Relaxed point defects in Be4TeSe3 (Pmm2)

Each is one defect in a periodic cell, named by the atoms that it adds and removes. Nearby atoms may have rearranged, and its site needn't be the most stable one. Unless it was free, the lattice is the bulk crystal's, which may come from another functional.

One interstitial H atom (Be24HSe18Te6, charge +1), loosely relaxed in r2SCAN+rVV10:
49
Lattice="3.7341 -7.4704 5.2581 3.7341 -7.4704 -5.2581 7.4683 7.4704 0" pbc="T T T"
Be 7.462 -3.727 -5.003
Se 5.58 -3.727 -3.752
Se 9.337 -3.733 -3.759
Te 9.364 0.004 -3.773
Te 5.484 -7.472 -3.699
Be 9.339 -5.454 -2.373
Be 5.568 -5.436 -2.352
Be 5.601 -1.974 -2.403
Be 9.34 -1.99 -2.4
Be 9.336 1.995 -2.4
Be 5.569 -9.503 -2.339
Se 7.46 1.943 -1.151
Se 7.464 -9.397 -1.14
Se 3.709 -5.516 -1.108
Se 7.456 -5.54 -1.144
Se 11.197 -5.529 -1.123
Se 3.723 -1.944 -1.122
Se 7.467 -1.944 -1.15
Se 11.175 -1.947 -1.105
Be 3.792 0.001 -0.12
Be 7.504 -0.002 -0.072
Be 7.458 -7.469 0.011
Be 11.214 -7.473 0.005
Be 11.186 0.001 0.01
Be 7.457 -11.205 0.221
Be 7.47 -3.739 0.222
Be 11.193 -3.746 0.249
Be 7.464 3.734 0.221
Be 3.723 -3.736 0.262
H 3.598 -0.004 1.403
Se 5.602 -11.203 1.5
Te 5.582 -7.47 1.483
Te 9.339 -7.472 1.47
Se 5.603 -3.738 1.5
Se 9.318 -3.741 1.505
Te 5.667 0 1.513
Te 9.31 -0.004 1.484
Se 9.313 3.744 1.51
Be 5.592 -9.453 2.847
Be 5.593 -5.494 2.849
Be 9.331 -5.496 2.85
Be 5.608 -2.022 2.884
Be 9.315 -1.996 2.855
Be 9.311 1.984 2.856
Se 3.723 -5.522 4.098
Se 7.456 -5.523 4.139
Se 7.464 -1.946 4.138
Se 11.194 -1.944 4.101
Be 11.165 0.001 5.159

One interstitial H atom (Be24HSe18Te6, charge -1), loosely relaxed in r2SCAN+rVV10:
49
Lattice="3.7341 -7.4704 5.2581 3.7341 -7.4704 -5.2581 7.4683 7.4704 0" pbc="T T T"
Be 7.39 -3.734 -5.057
Te 5.589 -7.472 -3.813
Se 5.547 -3.733 -3.774
Se 9.314 -3.728 -3.801
Te 9.315 -0.01 -3.849
Be 9.312 -5.488 -2.459
Be 5.577 -1.939 -2.48
Be 9.33 1.971 -2.459
Be 5.587 -9.448 -2.436
Be 5.57 -5.497 -2.44
Be 9.316 -1.983 -2.449
Se 7.443 -9.395 -1.179
Se 3.709 -5.543 -1.181
Se 7.436 -5.546 -1.205
Se 11.182 -5.542 -1.209
Se 3.722 -1.939 -1.181
Se 7.44 -1.923 -1.202
Se 11.189 -1.924 -1.197
Se 7.535 1.927 -1.143
Be 7.485 -7.467 -0.01
Be 11.125 -7.462 -0.011
Be 3.707 -0.003 -0.049
Be 7.505 -0.007 -0.008
Be 11.146 -0.003 -0.006
Be 7.431 -3.735 0.122
Be 11.201 -3.741 0.127
Be 7.447 -11.204 0.171
Be 3.719 -3.741 0.174
Be 7.507 3.732 0.202
Se 9.308 -3.736 1.277
Te 5.581 -7.475 1.424
Se 5.582 -3.73 1.444
Se 13.046 -3.73 1.445
Te 5.577 0 1.412
Te 9.299 -7.405 1.492
Se 1.879 -3.733 1.485
Te 9.327 -0.068 1.495
Be 5.601 -9.447 2.812
Be 5.559 -5.495 2.801
Be 5.564 -1.975 2.809
Be 9.315 1.937 2.777
Be 9.324 -4.946 3.133
Be 9.31 -2.517 3.13
H 9.321 -3.731 3.906
Se 3.704 -5.529 4.07
Se 7.365 -5.534 4.104
Se 7.365 -1.924 4.116
Se 11.262 -1.927 4.117
Be 3.732 -7.461 5.217

One interstitial H atom (Be24HSe18Te6, atomic moments summing to 0.6 μB), loosely relaxed in r2SCAN+rVV10:
49
Lattice="3.7341 -7.4704 5.2581 3.7341 -7.4704 -5.2581 7.4683 7.4704 0" pbc="T T T"
Be 7.467 -3.746 -5.036
Se 5.592 -3.704 -3.771
Se 9.33 -3.694 -3.755
Te 9.324 0.032 -3.774
Te 5.516 -7.42 -3.737
Be 5.568 -9.418 -2.378
Be 5.583 -5.431 -2.385
Be 9.33 -5.422 -2.378
Be 5.603 -1.955 -2.424
Be 9.321 -1.95 -2.393
Be 9.321 2.016 -2.402
Se 3.726 -1.947 -1.198
Se 7.461 -9.364 -1.143
Se 3.713 -5.509 -1.134
Se 7.453 -5.493 -1.133
Se 11.192 -5.498 -1.131
Se 7.452 -1.903 -1.133
Se 11.172 -1.913 -1.115
Se 7.455 1.975 -1.135
Be 3.735 -7.441 0.007
Be 7.449 -7.438 0.004
Be 11.191 -7.442 0.013
Be 14.908 -7.433 -0.015
Be 7.489 0.036 -0.009
Be 3.72 -0.137 0.128
Be 7.457 -11.168 0.215
Be 3.724 -3.699 0.219
Be 7.46 -3.703 0.235
Be 11.185 -3.714 0.237
Be 7.462 3.773 0.225
H 3.761 -1.331 1.211
Se 5.587 -11.177 1.491
Te 5.59 -7.433 1.487
Te 9.314 -7.44 1.472
Se 1.852 -3.685 1.501
Se 5.595 -3.7 1.504
Se 9.318 -3.71 1.514
Te 9.343 0.026 1.485
Te 5.664 0.055 1.521
Be 5.588 -9.427 2.838
Be 9.321 2.022 2.849
Be 5.604 -5.461 2.875
Be 9.308 -5.472 2.876
Be 5.618 -1.956 2.875
Be 9.319 -1.959 2.868
Se 3.714 -5.493 4.113
Se 11.193 -1.902 4.113
Se 7.457 -5.557 4.154
Se 7.469 -1.923 4.153
